Relaxed crystal structures

Ir3InB4 (P63/m), relaxed in r2SCAN:
{"group": "P6_3/m", "cell": {"a": 7.752, "c": 3.412}, "sites": [["In", "2c", "1/3", "2/3", 0.25], ["Ir", "6h", 0.3376, 0.0876, 0.25], ["B", "2b", 0, 0, 0], ["B", "6h", 0.4498, 0.4049, 0.25]]}

MgIr3B4 (P63/m), relaxed in r2SCAN:
{"group": "P6_3/m", "cell": {"a": 7.549, "c": 3.428}, "sites": [["Mg", "2c", "1/3", "2/3", 0.25], ["Ir", "6h", 0.3281, 0.0767, 0.25], ["B", "2b", 0, 0, 0], ["B", "6h", 0.4549, 0.4054, 0.25]]}

HfOs3B4 (P63/m), relaxed in r2SCAN:
{"group": "P6_3/m", "cell": {"a": 7.411, "c": 3.61}, "sites": [["Hf", "2c", "1/3", "2/3", 0.25], ["Os", "6h", 0.3154, 0.0701, 0.25], ["B", "2b", 0, 0, 0], ["B", "6h", 0.4525, 0.4049, 0.25]]}

LiIr3B4 (P63/m), relaxed in r2SCAN:
{"group": "P6_3/m", "cell": {"a": 7.477, "c": 3.401}, "sites": [["Li", "2c", "1/3", "2/3", 0.25], ["Ir", "6h", 0.3246, 0.0764, 0.25], ["B", "2b", 0, 0, 0], ["B", "6h", 0.458, 0.4118, 0.25]]}

HfRh3B4 (P63/m), relaxed in r2SCAN:
{"group": "P6_3/m", "cell": {"a": 7.73, "c": 3.303}, "sites": [["Hf", "2c", "1/3", "2/3", 0.25], ["Rh", "6h", 0.3354, 0.0819, 0.25], ["B", "2b", 0, 0, 0], ["B", "6h", 0.4536, 0.4053, 0.25]]}

LuIr3B4 (P63/m), relaxed in r2SCAN:
{"group": "P6_3/m", "cell": {"a": 7.646, "c": 3.496}, "sites": [["Lu", "2c", "1/3", "2/3", 0.25], ["Ir", "6h", 0.327, 0.0731, 0.25], ["B", "2b", 0, 0, 0], ["B", "6h", 0.4486, 0.398, 0.25]]}

TiIr3B4 (P63/m), relaxed in r2SCAN:
{"group": "P6_3/m", "cell": {"a": 7.483, "c": 3.462}, "sites": [["Ti", "2c", "1/3", "2/3", 0.25], ["Ir", "6h", 0.3329, 0.0793, 0.25], ["B", "2b", 0, 0, 0], ["B", "6h", 0.4517, 0.4031, 0.25]]}

UIr3B4 (P63/m), relaxed in r2SCAN:
{"group": "P6_3/m", "cell": {"a": 7.739, "c": 3.593}, "sites": [["U", "2c", "1/3", "2/3", 0.25], ["Ir", "6h", 0.3244, 0.0693, 0.25], ["B", "2b", 0, 0, 0], ["B", "6h", 0.4386, 0.3898, 0.25]]}

HfIr3B4 (P63/m), relaxed in PBEsol:
{"group": "P6_3/m", "cell": {"a": 7.52, "c": 3.511}, "sites": [["Hf", "2c", "1/3", "2/3", 0.25], ["Ir", "6h", 0.3297, 0.0741, 0.25], ["B", "2b", 0, 0, 0], ["B", "6h", 0.4483, 0.3981, 0.25]]}
